Relaxed crystal structures

Bi2ZnO4 (C2/m), relaxed in r2SCAN+rVV10:
{"group": "C2/m", "cell": {"a": 10.231, "b": 3.401, "c": 6.598, "beta": 116.24}, "sites": [["Bi", "4i", 0.1994, 0, 0.7242], ["Zn", "2a", 0, 0, 0], ["O", "4i", 0.17, 0, 0.3027], ["O", "4i", 0.3763, 0, 0.0579]]}

MgSc2O4 (Imma), relaxed in r2SCAN+rVV10:
{"group": "Imma", "cell": {"a": 6.118, "b": 6.191, "c": 8.646}, "sites": [["Mg", "4c", 0.25, 0.25, 0.25], ["Sc", "4a", 0, 0, 0], ["Sc", "4e", 0, 0.25, 0.6282], ["O", "8h", 0, 0.0158, 0.2421], ["O", "8i", 0.233, 0.25, 0.0069]]}

MgIn2O4 (Fd-3m), relaxed in r2SCAN+rVV10:
{"group": "Fd-3m", "origin": 2, "cell": {"a": 8.92}, "sites": [["Mg", "8a", 0.125, 0.125, 0.125], ["In", "16d", 0.5, 0.5, 0.5], ["O", "32e", 0.2559, 0.2559, 0.2559]]}

MgSc2O4 (Fd-3m), relaxed in r2SCAN+rVV10:
{"group": "Fd-3m", "origin": 2, "cell": {"a": 8.726}, "sites": [["Mg", "8a", 0.125, 0.125, 0.125], ["Sc", "16d", 0.5, 0.5, 0.5], ["O", "32e", 0.2587, 0.2587, 0.2587]]}
